Relaxed surfaces of CdSc2S4 (Fd-3m)

Miller indices refer to the conventional cell with roughly a = 10.8 Å. A slab's termination, or an adsorbate's site, needn't be the most stable one. Unless it was free, the lattice is the bulk crystal's, which may come from another functional.

A (100) slab (8 Cd, 32 S and 16 Sc atoms), relaxed in r2SCAN with the first 26 atoms held:
56
Lattice="7.6177 0 0 0 15.2355 0 0 0 25.6731" pbc="T T F"
S 1.748 1.904 11.379
S 5.87 1.904 11.379
S 1.748 9.522 11.379
S 5.87 9.522 11.379
Sc 0 0 11.49
Sc 0 3.809 11.49
Sc 0 7.618 11.49
Sc 0 11.427 11.49
S 1.748 5.713 11.6
S 5.87 5.713 11.6
S 1.748 13.331 11.6
S 5.87 13.331 11.6
Cd 3.809 1.904 12.837
Cd 3.809 9.522 12.837
S 0 3.965 14.073
S 0 7.461 14.073
S 0 11.583 14.073
S 0 15.079 14.073
Sc 1.904 5.713 14.183
Sc 5.713 5.713 14.183
Sc 1.904 13.331 14.183
Sc 5.713 13.331 14.183
S 3.809 3.965 14.294
S 3.809 7.461 14.294
S 3.809 11.583 14.294
S 3.809 15.079 14.294
Cd 0 13.331 8.447
S 3.809 3.699 8.49
S 3.809 7.728 8.49
S 3.809 0.268 8.608
S 3.809 11.159 8.608
S 0 0.383 8.757
S 0 11.044 8.757
Sc 2.019 2.069 8.942
Sc 5.599 2.069 8.942
S 0 3.6 8.924
S 0 7.827 8.924
Sc 2.019 9.358 8.942
Sc 5.599 9.358 8.942
Cd 3.809 13.331 9.897
Cd 3.809 5.713 10.029
Cd 0 2.072 15.749
Cd 0 9.355 15.749
Sc 3.809 0.327 16.726
Sc 3.809 3.913 16.741
Sc 3.809 7.514 16.741
Sc 3.809 11.099 16.726
S 2.065 5.713 16.761
S 5.553 5.713 16.761
S 2.299 13.331 16.897
S 5.319 13.331 16.897
S 2.089 1.966 17.147
S 5.529 1.966 17.147
S 2.089 9.46 17.147
S 5.529 9.46 17.147
Cd 0 13.331 17.125

A (310) slab (14 Cd, 56 S and 28 Sc atoms), relaxed in r2SCAN:
98
Lattice="10.7731 0 0 0 17.0338 0 0 0 26.9634" pbc="T T F"
S 7.729 3.851 7.288
S 3.115 3.478 7.562
S 10.436 14.422 7.977
Sc 5.32 4.024 8.074
S 5.65 6.491 8.262
S 5.688 14.565 8.467
Sc 8.25 5.962 8.613
S 10.719 6.058 8.558
Sc 8.233 14.718 8.695
Cd 8.853 2.297 8.793
S 2.887 0.045 9.121
S 2.634 8.762 9.052
Cd 5.87 8.876 9.194
S 8.357 8.429 9.323
S 7.914 0.041 9.376
Sc 0.164 8.421 9.477
Sc 5.293 16.837 9.468
Sc 2.727 2.453 9.75
Cd 1.181 15.282 9.703
S 0.179 10.912 9.831
S 5.347 2.417 9.973
Cd 3.747 6.783 10.077
S 5.227 11.057 10.143
S 0.121 2.572 10.16
Sc 2.597 10.976 10.303
Sc 5.4 13.591 10.771
Sc 0.101 5.032 10.889
S 2.797 13.464 10.888
S 2.645 4.837 11.031
S 8.225 5.192 10.958
S 8.02 13.748 10.961
Cd 9.617 11.883 11.677
S 10.709 7.496 11.758
Sc 8.131 7.664 11.826
S 5.529 15.991 11.769
Cd 6.675 3.371 11.896
S 5.517 7.735 11.875
Sc 8.158 16.185 11.86
S 10.72 16.22 11.895
S 2.62 1.833 12.451
Sc 0.083 1.652 12.629
Sc 5.44 10.238 12.633
S 8.248 1.567 12.674
S 8.016 10.092 12.677
S 2.86 10.383 12.69
S 5.299 12.703 13.24
S 0.146 4.156 13.342
Sc 2.708 12.91 13.435
Cd 3.949 0 13.482
Sc 2.708 4.123 13.528
Cd 1.411 8.517 13.482
S 0.146 12.878 13.621
S 5.299 4.331 13.724
S 2.86 6.651 14.273
Sc 5.44 6.796 14.331
S 8.016 6.942 14.286
Sc 0.083 15.382 14.334
S 8.248 15.467 14.289
S 2.62 15.2 14.513
Sc 8.158 0.848 15.103
S 10.72 0.814 15.069
S 5.517 9.299 15.088
Sc 8.131 9.37 15.137
Cd 6.675 13.663 15.067
S 5.529 1.043 15.195
S 10.709 9.538 15.205
Cd 9.617 5.151 15.287
S 2.645 12.197 15.932
S 8.02 3.286 16.003
S 8.225 11.842 16.005
S 2.797 3.569 16.075
Sc 0.101 12.002 16.075
Sc 5.4 3.443 16.192
Sc 2.597 6.057 16.661
S 5.227 5.977 16.821
S 0.121 14.462 16.803
Cd 3.747 10.251 16.886
S 5.347 14.617 16.99
S 0.179 6.121 17.133
Sc 2.727 14.581 17.214
Cd 1.181 1.752 17.26
Sc 5.293 0.197 17.495
Sc 0.164 8.613 17.487
S 8.357 8.605 17.64
S 7.914 16.993 17.588
Cd 5.87 8.158 17.77
S 2.887 16.988 17.843
S 2.634 8.271 17.912
Cd 8.853 14.737 18.171
Sc 8.233 2.315 18.268
S 10.719 10.976 18.405
Sc 8.25 11.071 18.351
S 5.688 2.469 18.496
S 5.65 10.542 18.701
Sc 5.32 13.01 18.889
S 10.436 2.612 18.986
S 3.115 13.556 19.401
S 7.729 13.183 19.675

A (100) slab (4 Cd, 16 S and 8 Sc atoms), relaxed in r2SCAN with the first 14 atoms held:
28
Lattice="7.6177 0 0 0 7.6177 0 0 0 24.437" pbc="T T F"
Cd 1.904 3.809 10.143
S 5.713 1.748 11.379
S 5.713 5.87 11.379
Sc 0 0 11.49
Sc 3.809 0 11.49
S 1.904 1.748 11.6
S 1.904 5.87 11.6
Cd 5.713 3.809 12.837
S 0.156 0 14.073
S 3.653 0 14.073
Sc 1.904 1.904 14.183
Sc 1.904 5.713 14.183
S 0.156 3.809 14.294
S 3.653 3.809 14.294
S 3.954 3.809 8.564
S 7.472 3.809 8.564
Cd 1.904 0 8.728
S 4.213 0 8.655
S 7.214 0 8.655
Sc 5.713 2.113 8.978
Sc 5.713 5.505 8.978
Cd 5.713 0 15.931
S 1.904 2.07 16.679
S 1.904 5.547 16.679
Sc 0.01 3.809 16.753
Sc 3.799 3.809 16.753
S 5.713 2.173 17.088
S 5.713 5.445 17.088

A (311) slab (8 Cd, 32 S and 16 Sc atoms), relaxed in r2SCAN with the first 22 atoms held:
56
Lattice="7.6177 0 0 -3.8089 12.6326 0 0 0 27.8929" pbc="T T F"
Sc 1.904 2.871 11.61
Sc 0 9.187 11.61
Sc 3.809 9.187 11.61
Cd 5.713 0.574 12.016
S -1.904 10.816 12.256
S 0.156 4.547 12.522
S 3.653 4.547 12.522
S 1.904 10.722 12.456
Sc 1.904 6.316 13.234
S 0.156 8.086 13.946
S 3.653 8.086 13.946
S 1.904 1.911 14.013
S 5.713 1.817 14.213
Cd -1.904 12.058 14.452
Sc 0 3.445 14.858
Sc 3.809 3.445 14.858
Sc 1.904 9.762 14.858
Cd -1.904 7.465 15.264
S 1.904 5.074 15.504
S 5.713 4.979 15.704
S 0.156 11.437 15.77
S 3.653 11.437 15.77
S 4.2 7.156 7.167
S 5.723 0.957 7.286
S 1.898 0.728 7.732
Cd 1.765 11.452 8.385
Sc -0.031 2.219 8.498
Sc 3.84 2.19 8.499
Sc -2.192 8.595 8.546
S 5.704 3.877 8.883
Cd 2.872 6.204 8.955
S 1.944 3.861 9.138
S -0.225 10.167 9.115
S 3.852 10.349 9.261
Sc -1.908 12.056 9.892
S 3.649 1.116 10.72
S 0.163 1.153 10.719
S -1.938 7.586 10.769
S 1.91 7.549 10.905
Cd 5.735 4.965 11.118
Sc 5.655 0.524 16.599
S -0.169 2.32 17.169
S 3.954 2.387 17.233
S 2 8.759 17.233
S -1.904 8.734 17.416
Cd 2.173 6.276 17.866
Cd 1.894 1.191 18.004
Sc 5.76 4.126 18.034
Sc 3.802 10.468 18.016
Sc 0.051 10.265 18.355
S 1.954 11.95 18.774
S 0.076 5.359 18.958
S -1.939 11.712 19.136
S 4.235 5.688 19.2
Sc -1.389 7.256 19.358
S -0.082 8.932 20.37

A (111) slab (8 Cd, 32 S and 16 Sc atoms), relaxed in r2SCAN:
56
Lattice="7.6177 0 0 0 13.1943 0 0 0 27.3397" pbc="T T F"
Sc 5.713 3.212 7.95
S 1.904 7.983 8.859
S 0.268 10.93 8.924
S 3.541 10.93 8.924
S 3.922 4.26 9.025
S 7.505 4.26 9.025
S 5.713 1.191 9.104
S 5.713 7.659 9.128
S 1.904 1.156 9.244
Cd 5.713 11.785 9.286
Cd 1.904 5.701 9.452
Sc 0.016 8.847 10.332
Sc 3.793 8.847 10.332
Sc 1.904 12.075 10.447
Sc 5.713 5.644 10.565
Sc 0.091 2.098 10.673
Sc 3.718 2.098 10.673
S 1.904 9.875 11.817
S 5.713 3.323 11.85
S 3.915 6.698 11.986
S 7.511 6.698 11.986
S 5.713 9.752 11.961
S 0.148 0.048 12.123
S 3.661 0.048 12.123
S 1.904 3.144 12.128
Cd 1.904 5.544 13.033
Cd 5.713 12.033 13.057
Sc 5.713 7.786 13.572
Sc 1.904 1.011 13.768
Cd 5.713 3.253 14.307
Cd 1.904 9.958 14.283
S 5.713 5.652 15.212
S 3.957 8.748 15.217
S 7.47 8.748 15.217
S 0.107 2.099 15.354
S 3.702 2.099 15.354
S 1.904 12.239 15.379
S 1.904 5.473 15.489
S 5.713 12.116 15.522
Sc 3.9 6.698 16.666
Sc 7.527 6.698 16.666
Sc 1.904 3.152 16.775
Sc 5.713 9.915 16.892
Sc 3.824 13.144 17.008
Sc 7.602 13.144 17.008
Cd 5.713 3.095 17.888
S 5.713 7.64 18.096
Cd 1.904 10.205 18.053
S 1.904 1.137 18.211
S 1.904 7.606 18.236
S 0.113 4.537 18.315
S 3.696 4.537 18.315
S 4.077 11.061 18.416
S 7.35 11.061 18.416
S 5.713 0.813 18.48
Sc 1.904 5.584 19.389
